Relaxed point defects in Sc2Ge2O7 (Fd-3m)

Each is one defect in a periodic cell, named by the atoms that it adds and removes. Nearby atoms may have rearranged, and its site needn't be the most stable one. Unless it was free, the lattice is the bulk crystal's, which may come from another functional.

Sb in place of one Ge atom (Ge31O112SbSc32, charge +1), relaxed in r2SCAN:
176
Lattice="-9.6072 0 9.6072 0 9.6072 9.6072 -9.6072 9.6072 0" pbc="T T T"
Sc -4.806 4.802 0.005
O -1.606 1.2 1.2
O -3.603 3.193 1.201
O -6.413 6.004 1.2
O -8.407 8 1.199
Ge -4.802 2.402 2.402
Sc -0.008 2.397 2.397
Ge -7.205 4.805 2.402
Sc -2.405 4.803 2.404
Ge -9.603 7.211 2.404
Sc -4.803 7.202 2.404
Ge -12.003 9.611 2.405
Sc -7.21 9.598 2.397
O -3.603 1.201 3.194
O -8.405 6.004 3.193
O -4.01 3.602 3.603
O -1.199 3.603 3.602
O -6.004 5.598 3.602
O -8.812 8.408 3.604
O -6.004 8.41 3.602
O -10.807 10.401 3.604
O -3.602 6.005 4.01
O -8.41 10.804 3.999
Sc -4.805 0.006 4.801
Ge -7.205 2.402 4.805
Sc -2.405 2.405 4.804
Sc -9.601 4.802 4.801
Ge -4.803 4.804 4.803
Sc -0.006 4.806 4.805
Ge -11.984 7.23 4.804
Sc -7.202 7.203 4.803
Ge -2.402 7.205 4.802
Ge -9.607 9.607 4.803
Sc -4.801 9.602 4.805
Ge -7.229 11.985 4.802
O -6.005 3.603 5.597
O -10.803 8.41 5.608
O -6.414 1.202 6.004
O -8.406 3.194 6.003
O -3.603 4.01 6.004
O -11.227 5.997 5.997
O -8.408 6.005 6.004
O -5.597 6.005 6.003
O -1.609 6.006 6.006
O -13.217 7.987 5.997
O -3.601 7.998 6.005
O -8.406 8.814 6.002
O -13.209 10.805 6.005
O -10.402 10.807 6.003
O -6.417 10.801 6.003
O -8.417 12.796 6.002
O -6.003 8.407 6.413
O -10.809 13.21 6.414
Ge -9.603 2.405 7.211
Sc -4.804 2.405 7.202
Ge -11.984 4.805 7.229
Sc -7.203 4.804 7.202
Ge -2.402 4.802 7.205
Ge -14.409 7.23 7.229
Sc -9.598 7.21 7.209
Ge -4.805 7.205 7.205
Sc -0.008 7.203 7.205
Ge -16.81 9.612 7.211
Sc -12.004 9.616 7.21
Ge -7.21 9.604 7.202
Sc -2.402 9.598 7.203
Ge -9.612 12.003 7.203
Sc -4.801 11.946 7.27
Sc -7.267 14.407 7.264
O -8.407 1.2 8.001
O -13.218 5.996 7.985
O -3.602 6.006 7.998
O -8.403 10.812 8.001
O -8.813 3.605 8.407
O -6.005 3.603 8.408
O -10.804 5.609 8.411
O -6.004 6.414 8.405
O -13.605 8.41 8.411
O -10.805 8.409 8.409
O -8 8.408 8.407
O -4.008 8.408 8.408
O -1.203 8.404 8.404
O -15.61 10.402 8.408
O -5.999 10.4 8.403
O -10.807 11.214 8.407
O -12.801 13.21 8.406
O -8.814 13.214 8.402
O -6.007 13.206 8.407
O -10.807 15.207 8.408
O -8.408 6.004 8.812
O -13.211 10.807 8.813
O -3.608 10.813 8.814
O -8.403 15.607 8.814
Ge -12.003 2.405 9.611
Sc -7.21 2.398 9.599
Ge -9.607 4.804 9.607
Sc -4.801 4.805 9.601
Ge -16.809 7.211 9.61
Sc -12.004 7.21 9.616
Ge -7.211 7.203 9.602
Sc -2.403 7.204 9.599
Ge -14.411 9.607 9.607
Sc -9.605 9.608 9.608
Ge -4.803 9.607 9.607
Sc -0.001 9.605 9.606
Ge -12.012 12.003 9.603
Sc -7.204 12.01 9.616
Ge -9.607 14.411 9.607
O -10.807 3.604 10.401
O -15.61 8.406 10.401
O -5.999 8.402 10.4
O -10.811 13.214 10.4
O -8.411 3.999 10.803
O -13.209 6.004 10.805
O -10.401 6.003 10.807
O -6.418 6.002 10.797
O -8.403 8.001 10.811
O -13.211 8.812 10.807
O -3.607 8.814 10.811
O -18.016 10.805 10.805
O -15.215 10.803 10.804
O -11.213 10.811 10.811
O -8.404 10.81 10.81
O -5.599 10.806 10.807
O -13.211 12.796 10.799
O -8.408 13.615 10.806
O -13.207 15.614 10.807
O -10.4 15.607 10.812
O -10.806 8.407 11.214
O -15.604 13.217 11.226
O -6.006 13.208 11.215
O -10.811 18.01 11.213
Sc -4.806 7.265 11.947
Sc -11.947 14.411 11.948
Ge -7.229 4.802 11.984
Ge -9.61 7.202 12.004
Ge -12.011 9.603 12.003
Sc -7.204 9.616 12.01
Ge -14.412 11.985 11.985
Sc -9.599 12.01 12.01
O -8.415 6.003 12.797
O -13.211 10.798 12.796
O -10.808 6.414 13.21
O -12.8 8.406 13.21
O -8.814 8.403 13.214
O -6.008 8.408 13.207
O -10.812 10.4 13.214
O -15.603 11.228 13.218
O -6.006 11.216 13.208
O -17.594 13.217 13.217
O -13.571 13.175 13.177
O -10.807 13.207 13.206
O -7.998 13.208 13.208
O -15.642 15.251 13.172
O -10.797 16.025 13.212
O -12.797 18.022 13.212
O -8.408 10.807 13.615
O -13.174 15.643 13.572
Sc -7.266 7.268 14.413
Ge -9.607 9.607 14.41
Sc -11.947 11.947 14.41
Sb -14.411 14.41 14.41
O -10.806 8.407 15.206
O -15.65 13.181 15.25
O -8.402 8.814 15.607
O -13.206 10.807 15.615
O -10.4 10.812 15.607
O -13.178 13.571 15.646
O -18.014 15.614 15.615
O -15.25 15.649 15.641
O -10.799 13.211 16.024
O -15.609 18.024 16.025
O -10.811 11.213 18.01
O -12.796 13.211 18.022
O -15.61 16.025 18.021
O -17.608 18.01 18.01

Sb in place of one Ge atom (Ge15O56SbSc16, charge +1), loosely relaxed in HSE06:
88
Lattice="0 9.6072 0 -9.6072 0 0 0 0 9.6072" pbc="T T T"
Ge -4.803 0 0.001
Sc 0 0 0
Sc -7.211 2.399 0.004
Ge -2.401 2.399 0.001
Ge 0 4.805 0
O -1.205 3.609 0.79
O -5.997 8.4 0.79
O -8.408 1.2 1.199
O -5.613 1.191 1.196
O -1.605 1.202 1.202
O -3.607 3.187 1.191
O -8.414 3.994 1.192
O -6.42 5.997 1.185
O -3.599 6.009 1.193
O -0.793 5.997 1.205
O -8.405 8.002 1.201
O -3.609 8.814 1.204
O -5.999 3.607 1.621
O -1.202 8.404 1.607
Sc -2.341 4.803 2.34
Sc -4.808 7.265 2.339
Sc -7.211 0.003 2.398
Ge -2.401 0 2.399
Sc -9.604 2.398 2.397
Ge -4.804 2.375 2.375
Ge -7.231 4.803 2.374
Ge -9.605 7.206 2.399
O -3.607 1.19 3.188
O -8.414 6 3.186
O -1.204 0.791 3.609
O -5.998 1.625 3.61
O -7.985 3.609 3.607
O -3.976 3.572 3.573
O -1.196 3.598 3.598
O -6.028 5.634 3.564
O -1.188 6.422 3.608
O -8.816 8.404 3.608
O -6.01 8.413 3.598
O -3.185 8.416 3.607
O -8.413 1.194 3.994
O -3.568 6.031 3.972
Ge -9.606 0.001 4.804
Sc -4.803 0 4.802
Sc -2.34 2.341 4.803
Ge -7.232 2.378 4.803
Sb -4.803 4.807 4.8
Sc -0.001 4.805 4.802
Ge -2.377 7.229 4.805
Sc -7.265 7.27 4.806
O -6.042 3.583 5.629
O -1.192 8.413 5.611
O -6.419 1.196 6.002
O -3.597 1.194 6.009
O -0.793 1.204 5.998
O -8.42 3.188 5.998
O -3.578 3.973 6.033
O -8.413 6.01 6.008
O -5.634 6.04 6.026
O -1.621 5.997 5.998
O -3.608 7.987 5.998
O -8.4 8.816 5.997
O -1.194 3.606 6.422
O -5.998 8.421 6.422
Ge -7.208 0.003 7.206
Ge 0 2.399 7.206
Ge -2.38 4.804 7.228
Ge -4.803 7.23 7.228
Sc -0.004 7.209 7.213
Sc -2.395 9.602 7.209
Sc -4.801 2.339 7.271
Sc -7.266 4.799 7.261
O -8.405 1.203 8.002
O -3.613 5.996 7.983
O -5.998 0.791 8.404
O -1.203 1.607 8.404
O -8.817 3.611 8.4
O -6.01 3.597 8.411
O -3.186 3.606 8.416
O -1.197 5.61 8.414
O -6.002 6.422 8.412
O -8 8.406 8.404
O -3.996 8.413 8.413
O -1.199 8.408 8.409
O -3.611 1.205 8.815
O -8.406 6 8.812
Sc -4.806 4.804 9.604
Ge -7.209 7.206 9.605
Sc -2.396 7.211 9.605

Sb in place of one Ge atom (Ge15O56SbSc16, atomic moments summing to 0.8 μB), loosely relaxed in HSE06:
88
Lattice="0 9.6072 0 -9.6072 0 0 0 0 9.6072" pbc="T T T"
Sc -9.569 0.047 0.041
Sc -7.172 2.444 0.047
Ge -2.393 2.413 0.028
Ge -7.203 7.223 0.029
Sc -2.33 7.286 0.087
O -1.193 3.628 0.797
O -5.989 8.424 0.798
O -3.601 6.016 1.068
O -8.379 1.238 1.237
O -5.571 1.198 1.2
O -1.581 1.212 1.211
O -3.588 3.189 1.233
O -8.418 4.045 1.2
O -6.426 6.029 1.234
O -0.794 6.04 1.199
O -8.405 8.034 1.211
O -3.576 8.822 1.2
O -6.022 3.594 1.612
O -1.2 8.417 1.635
Sc -2.44 4.768 2.319
Sc -4.849 7.177 2.32
Sc -7.172 0.048 2.443
Ge -2.392 0.03 2.414
Sc -9.569 2.445 2.443
Ge -4.812 2.402 2.401
Ge -7.214 4.804 2.4
Ge -9.586 7.223 2.414
O -3.585 1.238 3.187
O -8.378 6.03 3.188
O -1.19 0.799 3.627
O -6.019 1.614 3.596
O -8.002 3.597 3.596
O -3.996 3.602 3.596
O -1.243 3.594 3.594
O -6.015 5.619 3.598
O -8.817 8.425 3.627
O -6.022 8.374 3.595
O -3.521 6.096 3.67
O -1.111 6.454 3.65
O -3.161 8.505 3.652
O -8.415 1.2 4.044
Sc -2.441 2.318 4.765
Ge -7.213 2.402 4.803
Sc -0.144 4.843 4.846
Sc -7.297 7.175 4.764
Ge -2.401 7.215 4.753
Sc -4.772 9.473 4.847
Ge -0.016 9.599 4.835
Sb -4.702 4.912 4.911
O -6.016 3.601 5.621
O -1.233 8.382 5.658
O -1.781 5.874 5.874
O -3.74 7.836 5.875
O -3.602 1.07 6.014
O -6.426 1.237 6.029
O -0.794 1.199 6.039
O -8.379 3.19 6.028
O -8.545 6.014 6.012
O -8.416 8.822 6.04
O -3.519 3.67 6.09
O -5.946 6.098 6.09
O -1.109 3.654 6.456
O -5.961 8.507 6.457
Ge -7.201 0.029 7.223
Sc -4.846 2.322 7.177
Ge -9.587 2.415 7.223
Sc -7.295 4.77 7.177
Ge -2.402 4.753 7.213
Ge -4.863 7.214 7.214
Sc -2.334 0.081 7.28
Sc -9.534 7.281 7.28
O -3.75 5.865 7.827
O -8.405 1.212 8.032
O -5.988 0.8 8.425
O -1.199 1.633 8.416
O -8.816 3.628 8.424
O -6.022 3.595 8.374
O -1.239 5.659 8.382
O -7.982 8.418 8.417
O -3.956 8.377 8.384
O -3.162 3.647 8.5
O -5.968 6.454 8.501
O -1.154 8.461 8.46
O -3.575 1.196 8.821
O -8.421 6.041 8.821
Sc -4.771 4.845 9.471
Ge -0.019 4.836 9.597
Ge -4.78 9.597 9.598

Sb in place of one Ge atom (Ge15O56SbSc16, charge -1), loosely relaxed in HSE06:
88
Lattice="0 9.6072 0 -9.6072 0 0 0 0 9.6072" pbc="T T T"
Sc -9.56 0.058 0.05
Ge -2.388 2.417 0.035
Ge -7.199 7.228 0.035
Sc -7.155 2.461 0.054
Sc -2.322 7.294 0.101
O -1.174 3.618 0.801
O -5.999 8.444 0.801
O -3.608 6.008 0.987
O -8.369 1.248 1.246
O -5.556 1.207 1.209
O -1.575 1.202 1.202
O -3.583 3.18 1.242
O -8.41 4.06 1.208
O -6.437 6.035 1.244
O -0.796 6.044 1.203
O -8.415 8.04 1.201
O -3.573 8.82 1.203
O -6.018 3.598 1.617
O -1.204 8.413 1.646
Sc -2.478 4.758 2.307
Sc -4.86 7.138 2.307
Ge -2.388 0.037 2.418
Ge -4.806 2.417 2.415
Ge -7.199 4.81 2.415
Ge -9.58 7.228 2.418
Sc -7.156 0.054 2.459
Sc -9.562 2.461 2.459
O -3.58 1.247 3.178
O -8.37 6.035 3.178
O -3.452 6.166 3.474
O -1.171 0.802 3.618
O -6.016 1.619 3.599
O -7.997 3.6 3.599
O -3.984 3.613 3.609
O -1.255 3.589 3.588
O -6.004 5.631 3.61
O -8.813 8.445 3.617
O -6.027 8.362 3.589
O -1.056 6.48 3.692
O -3.136 8.561 3.693
O -8.407 1.209 4.059
Ge -2.416 7.199 4.72
Sc -2.478 2.306 4.754
Ge -7.199 2.417 4.81
Sc -0.181 4.846 4.85
Sc -7.31 7.137 4.753
Ge -0.019 9.597 4.841
Sc -4.768 9.434 4.85
Sb -4.648 4.967 4.965
O -6.004 3.614 5.632
O -1.247 8.368 5.678
O -1.855 5.819 5.818
O -3.795 7.761 5.82
O -3.608 0.991 6.007
O -6.436 1.246 6.035
O -0.796 1.204 6.043
O -8.371 3.181 6.033
O -8.625 6.008 6.007
O -8.412 8.819 6.043
O -3.451 3.478 6.159
O -6.138 6.166 6.16
O -1.055 3.695 6.482
O -5.919 8.562 6.483
Sc -4.858 2.31 7.137
Sc -7.306 4.759 7.137
Ge -7.197 0.036 7.228
Ge -9.58 2.419 7.227
Ge -2.418 4.721 7.198
Ge -4.895 7.198 7.198
Sc -2.326 0.093 7.29
Sc -9.521 7.291 7.289
O -3.806 5.809 7.753
O -8.415 1.201 8.038
O -5.999 0.803 8.445
O -1.202 1.644 8.413
O -8.813 3.618 8.444
O -6.028 3.589 8.362
O -1.253 5.68 8.368
O -7.971 8.414 8.412
O -3.936 8.363 8.369
O -1.14 8.475 8.475
O -3.137 3.688 8.555
O -5.927 6.479 8.556
O -3.571 1.199 8.819
O -8.417 6.045 8.819
Sc -4.766 4.847 9.432
Ge -0.022 4.841 9.594
Ge -4.775 9.595 9.595

W in place of one Sc atom (Ge16O56Sc15W, charge +3), loosely relaxed in r2SCAN:
88
Lattice="0 9.6072 0 -9.6072 0 0 0 0 9.6072" pbc="T T T"
Ge -2.376 2.355 0.045
Ge -7.228 7.212 0.02
Sc -7.082 2.581 0.108
Sc -2.406 7.249 0.159
O -1.151 3.542 0.806
O -6.102 8.476 0.802
O -8.486 1.141 1.012
O -8.632 8.135 1.021
O -1.538 1.078 1.179
O -5.609 1.266 1.15
O -3.563 3.174 1.215
O -8.349 4.019 1.159
O -3.608 6.009 1.231
O -0.794 5.974 1.207
O -6.45 6.074 1.235
O -3.678 8.82 1.241
O -5.97 3.655 1.61
O -1.381 8.266 1.723
Sc -7.182 0.044 2.444
Ge -4.789 2.417 2.398
Sc -0.083 2.356 2.422
Ge -7.206 4.834 2.404
Sc -2.426 4.795 2.445
Sc -4.84 7.187 2.433
Ge -0.054 7.211 2.409
Ge -2.437 9.581 2.44
O -3.616 1.203 3.192
O -8.407 6.048 3.153
O -6.039 1.616 3.542
O -8.822 8.434 3.548
O -1.226 0.787 3.63
O -8.02 3.632 3.584
O -4.014 3.603 3.611
O -1.206 3.567 3.6
O -6.014 5.612 3.616
O -1.19 6.37 3.645
O -6.039 8.431 3.592
O -3.244 8.42 3.672
O -8.427 1.214 3.972
O -3.609 6 4.021
Sc -9.578 4.8 4.729
Sc -4.785 0.003 4.756
Ge -7.213 2.421 4.763
Sc -2.416 2.402 4.83
Ge -4.811 4.802 4.811
Sc -7.218 7.208 4.793
Ge -2.409 7.187 4.807
Ge 0 9.601 4.815
O -6.02 3.605 5.583
O -1.18 8.373 5.626
O -6.402 1.218 5.946
O -3.602 1.163 6.011
O -8.402 3.177 5.984
O -3.62 3.99 6.02
O -8.431 5.993 5.987
O -5.603 5.992 6.024
O -1.632 5.993 6.034
O -8.367 8.802 5.989
O -0.804 1.174 6.059
O -3.559 7.967 6.067
O -1.23 3.585 6.414
O -5.959 8.389 6.388
Ge -7.102 0 7.103
Sc -0.119 7.045 7.141
Sc -4.785 2.413 7.183
Ge -0.005 2.459 7.155
Sc -7.169 4.819 7.167
Ge -2.423 4.78 7.222
Ge -4.797 7.176 7.228
Sc -2.503 9.506 7.157
O -8.466 1.093 7.929
O -3.646 5.939 8.028
O -5.973 0.821 8.347
O -3.133 3.537 8.415
O -8.775 3.59 8.387
O -5.965 3.636 8.403
O -1.2 5.589 8.396
O -6.045 6.465 8.411
O -3.992 8.377 8.435
O -7.978 8.587 8.481
O -0.972 1.556 8.558
O -1.048 8.529 8.558
O -3.511 1.141 8.807
O -8.445 6.074 8.791
W -9.368 0.091 9.314
Ge -4.819 0.008 9.6
Ge -9.6 4.796 9.603
Sc -4.723 4.823 9.568

W in place of one Sc atom (Ge16O56Sc15W, charge -1), loosely relaxed in r2SCAN:
88
Lattice="0 9.6072 0 -9.6072 0 0 0 0 9.6072" pbc="T T T"
Sc -2.33 7.265 0.061
O -1.197 3.595 0.789
O -6.011 8.409 0.789
O -5.577 1.205 1.192
O -1.574 1.195 1.196
O -3.586 3.189 1.209
O -8.402 4.028 1.194
O -6.416 6.019 1.207
O -3.606 5.999 1.206
O -0.786 6.001 1.204
O -8.411 8.035 1.198
O -3.605 8.818 1.202
O -8.322 1.283 1.268
O -5.985 3.621 1.612
O -1.206 8.399 1.576
Sc -0.054 2.342 2.346
Ge -2.408 0 2.404
Ge -4.81 2.4 2.397
Ge -7.205 4.796 2.397
Sc -2.415 4.799 2.413
Ge -9.606 7.199 2.405
Sc -4.804 7.2 2.405
Sc -7.266 9.556 2.353
O -3.591 1.208 3.186
O -8.397 6.015 3.186
O -1.201 0.79 3.596
O -5.983 1.617 3.622
O -7.989 3.626 3.624
O -4.007 3.605 3.601
O -1.205 3.605 3.609
O -6.001 5.6 3.601
O -1.207 6.417 3.589
O -8.815 8.405 3.597
O -6 8.402 3.607
O -3.189 8.398 3.588
O -8.408 1.198 4.019
O -3.601 6.003 4.006
Sc -4.809 0.002 4.802
Ge 0 0 4.801
Ge -7.208 2.399 4.793
Sc -2.402 2.408 4.809
Sc -9.6 4.796 4.799
Ge -4.803 4.804 4.804
Sc -7.192 7.198 4.805
Ge -2.399 7.207 4.811
O -6.003 3.603 5.6
O -1.196 8.407 5.567
O -6.422 1.207 6.013
O -3.613 1.208 5.993
O -0.789 1.206 6
O -8.401 3.185 6.013
O -3.601 4.005 6.003
O -8.398 5.995 5.992
O -5.602 6.006 6.003
O -1.613 5.983 5.983
O -3.625 7.993 5.98
O -8.403 8.819 6.003
O -1.206 3.589 6.422
O -6.019 8.401 6.421
Ge -7.208 0.003 7.205
Ge -9.605 2.399 7.206
Sc -4.803 2.415 7.193
Sc -7.2 4.804 7.199
Ge -2.396 4.814 7.206
Ge -4.794 7.211 7.206
Sc -2.361 0.049 7.261
Sc -9.559 7.256 7.25
O -8.409 1.199 8.041
O -3.629 5.979 7.985
O -1.305 8.302 8.292
O -6.007 0.795 8.402
O -1.206 1.569 8.401
O -8.814 3.601 8.401
O -5.994 3.614 8.399
O -3.187 3.595 8.4
O -1.197 5.575 8.41
O -6.013 6.423 8.4
O -8.037 8.402 8.402
O -4.033 8.416 8.403
O -3.605 1.208 8.814
O -8.4 6.001 8.814
Ge -4.806 0.001 9.605
Sc -7.239 2.364 9.571
Ge -2.404 2.404 9.605
Ge -9.605 4.8 9.605
Sc -4.791 4.821 9.587
Ge -7.205 7.204 9.606
W -0.019 9.589 9.603

W in place of one Sc atom (Ge16O56Sc15W, atomic moments summing to 1 μB), relaxed in r2SCAN:
88
Lattice="0 9.6072 0 -9.6072 0 0 0 0 9.6072" pbc="T T T"
Sc -7.208 2.394 0.023
O -1.207 3.608 0.786
O -5.998 8.399 0.786
O -5.595 1.197 1.203
O -1.559 1.206 1.196
O -3.597 3.186 1.204
O -8.411 4.012 1.203
O -6.421 6.01 1.203
O -3.601 6.005 1.192
O -0.791 6.015 1.191
O -8.402 8.05 1.195
O -3.595 8.816 1.194
O -8.372 1.236 1.263
O -1.167 8.441 1.527
O -6.002 3.605 1.609
Ge -2.398 0.003 2.392
Ge -4.805 2.4 2.404
Sc -0.024 2.394 2.372
Ge -7.207 4.801 2.403
Sc -2.413 4.807 2.409
Ge -9.604 7.21 2.392
Sc -4.796 7.203 2.401
Sc -7.215 9.587 2.379
O -3.591 1.204 3.181
O -8.402 6.016 3.179
O -1.2 0.79 3.596
O -5.991 1.607 3.618
O -8 3.618 3.619
O -4.01 3.605 3.599
O -1.209 3.612 3.608
O -6.003 5.598 3.6
O -1.209 6.428 3.578
O -8.816 8.407 3.597
O -5.993 8.399 3.607
O -3.178 8.398 3.579
O -8.406 1.2 4.021
O -3.602 6.005 4.006
Sc -4.803 0.002 4.799
Ge 0 0 4.802
Ge -7.209 2.398 4.801
Sc -2.397 2.4 4.807
Sc -9.605 4.804 4.797
Ge -4.804 4.804 4.802
Sc -7.2 7.203 4.802
Ge -2.398 7.208 4.802
O -6.005 3.602 5.598
O -1.2 8.405 5.582
O -6.429 1.209 6.024
O -3.613 1.207 5.996
O -0.79 1.201 6.005
O -8.399 3.178 6.024
O -3.604 4.009 6.003
O -8.399 5.993 5.993
O -5.597 6.004 6.003
O -1.606 5.99 5.985
O -3.616 8 5.986
O -8.406 8.817 6.006
O -1.205 3.59 6.423
O -6.016 8.403 6.423
Sc -2.401 0.016 7.231
Sc -4.811 2.407 7.195
Ge -0.003 2.397 7.212
Sc -7.206 4.794 7.199
Ge -2.399 4.806 7.2
Sc -9.585 7.215 7.221
Ge -4.802 7.208 7.2
Ge -7.209 9.604 7.212
O -3.606 6.001 7.993
O -8.441 1.166 8.076
O -1.234 8.37 8.338
O -6.013 0.791 8.411
O -1.206 1.556 8.408
O -8.816 3.594 8.41
O -6.005 3.602 8.41
O -3.187 3.598 8.399
O -1.197 5.594 8.4
O -6.009 6.421 8.401
O -8.049 8.401 8.407
O -4.012 8.412 8.399
O -3.61 1.208 8.818
O -8.399 5.997 8.817
Ge -4.804 -0.001 9.606
W 0 0.001 9.605
Ge -2.404 2.404 9.604
Sc -4.803 4.808 9.6
Ge 0 4.803 9.605
Ge -7.204 7.204 9.605
Sc -2.385 7.208 9.587

W in place of one Sc atom (Ge32O112Sc31W, charge +1, atomic moments summing to 1.9 μB), relaxed in r2SCAN:
176
Lattice="-9.6072 0 9.6072 0 9.6072 9.6072 -9.6072 9.6072 0" pbc="T T T"
Ge -2.396 2.395 0
Sc -4.804 4.803 0
Ge -7.212 7.211 0.001
O -1.529 1.165 1.165
O -3.586 3.175 1.205
O -6.431 6.021 1.206
O -8.443 8.078 1.164
Ge -2.396 0 2.396
Sc -2.402 4.805 2.406
Ge -9.608 7.212 2.395
Sc -4.803 7.206 2.406
O -3.586 1.205 3.176
O -8.403 6.021 3.175
O -4.012 3.6 3.601
O -1.198 3.601 3.601
O -6.007 5.595 3.601
O -8.816 8.413 3.587
O -6.006 8.41 3.602
O -10.801 10.398 3.587
O -3.605 6.003 4.007
O -8.404 10.81 4.008
Sc -4.803 0 4.804
Sc -2.402 2.405 4.805
Sc -9.607 4.803 4.804
Ge -4.806 4.801 4.802
Sc 0.001 4.803 4.803
Ge -12.007 7.207 4.804
Sc -7.201 7.205 4.805
Ge -2.404 7.203 4.798
Ge -9.609 9.605 4.802
Sc -4.804 9.607 4.804
Ge -7.204 12.011 4.809
O -6.007 3.6 5.596
O -10.808 8.405 5.599
O -6.432 1.205 6.021
O -8.402 3.174 6.021
O -3.605 4.007 6.003
O -11.214 5.996 5.997
O -8.404 5.998 5.999
O -5.6 6.003 6.003
O -1.609 6.007 6.007
O -13.218 8 5.997
O -3.6 7.998 6.008
O -8.404 8.812 5.998
O -13.215 10.809 6
O -10.402 10.81 5.998
O -6.41 10.808 6.004
O -8.406 12.804 6.004
O -6.004 8.406 6.41
O -10.809 13.21 6.409
Ge -7.211 0 7.212
Ge -9.608 2.395 7.212
Sc -4.803 2.405 7.206
Ge -12.007 4.804 7.207
Sc -7.203 4.803 7.206
Ge -2.404 4.798 7.203
Ge -14.41 7.207 7.208
Sc -9.604 7.205 7.205
Ge -4.809 7.203 7.204
Sc -0.023 7.188 7.185
Sc -12.009 9.61 7.205
Ge -7.205 9.607 7.205
Sc -2.425 9.58 7.188
Ge -9.607 12.009 7.205
Sc -4.805 12.009 7.202
Sc -7.206 14.41 7.202
O -13.218 5.997 8.001
O -3.6 6.006 7.998
O -8.405 10.809 7.999
O -8.445 1.162 8.079
O -8.816 3.587 8.412
O -6.005 3.602 8.411
O -10.809 5.599 8.406
O -6.004 6.41 8.406
O -13.615 8.405 8.406
O -10.81 8.405 8.405
O -7.999 8.404 8.404
O -4.008 8.406 8.403
O -1.197 8.41 8.409
O -15.628 10.399 8.413
O -5.998 10.401 8.404
O -10.81 11.215 8.405
O -12.804 13.21 8.406
O -8.813 13.215 8.405
O -5.999 13.215 8.405
O -10.811 15.206 8.405
O -8.404 5.998 8.813
O -13.217 10.81 8.813
O -3.588 10.801 8.816
O -8.412 15.626 8.816
Ge -9.609 4.801 9.605
Sc -4.803 4.805 9.606
Sc -12.009 7.205 9.61
Ge -7.205 7.205 9.607
Sc -2.413 7.182 9.587
Ge -14.413 9.605 9.605
Sc -9.607 9.607 9.607
Ge -4.802 9.609 9.609
Sc -16.79 12.029 9.635
Ge -12.01 12.009 9.607
Sc -7.205 12.009 9.604
Ge -9.605 14.412 9.609
O -10.801 3.586 10.398
O -15.627 8.413 10.398
O -5.999 8.404 10.401
O -10.81 13.216 10.402
O -8.403 4.008 10.809
O -13.215 5.999 10.81
O -10.401 5.997 10.81
O -6.409 6.004 10.809
O -8.405 7.999 10.81
O -13.217 8.813 10.811
O -3.589 8.816 10.803
O -18.017 10.803 10.804
O -15.207 10.811 10.81
O -11.216 10.81 10.81
O -8.405 10.809 10.809
O -5.6 10.809 10.808
O -13.21 12.804 10.809
O -8.406 13.615 10.809
O -13.208 15.612 10.805
O -10.399 15.628 10.799
O -10.773 18.049 11.137
O -10.811 8.404 11.215
O -15.615 13.207 11.216
O -5.997 13.218 11.214
Ge -7.204 4.809 12.012
Ge -9.607 7.205 12.009
Sc -4.804 7.203 12.008
Sc -16.795 9.63 12.03
Ge -12.01 9.607 12.009
Sc -7.205 9.604 12.009
Sc -19.195 12.026 12.025
Ge -14.405 12.011 12.012
Sc -9.61 12.009 12.009
Ge -4.804 12.007 12.007
Sc -12.014 14.408 12.01
Ge -7.208 14.41 12.007
O -8.406 6.004 12.805
O -13.21 10.808 12.805
O -10.809 6.409 13.21
O -12.805 8.405 13.21
O -8.813 8.404 13.217
O -5.999 8.405 13.215
O -10.81 10.401 13.216
O -15.614 11.216 13.207
O -5.996 11.214 13.218
O -17.605 13.208 13.208
O -13.614 13.211 13.212
O -10.81 13.215 13.216
O -8.001 13.218 13.218
O -15.61 15.207 13.212
O -10.813 16.038 13.193
O -12.783 18.009 13.194
O -8.406 10.809 13.615
O -13.208 15.614 13.619
Ge -9.605 9.609 14.413
Sc -12.011 12.007 14.411
Ge -7.207 12.007 14.41
Ge -14.409 14.413 14.413
Sc -16.813 16.808 14.409
O -10.81 8.403 15.206
O -15.61 13.211 15.207
O -8.413 8.815 15.627
O -13.209 10.803 15.614
O -10.398 10.802 15.626
O -13.208 13.618 15.614
O -18.017 15.612 15.613
O -15.203 15.614 15.614
O -10.812 13.193 16.039
O -15.628 18.009 16.039
O -12.783 13.193 18.01
O -15.628 16.039 18.01
O -17.686 18.049 18.05
O -10.771 11.136 18.05
W -9.606 9.607 19.21
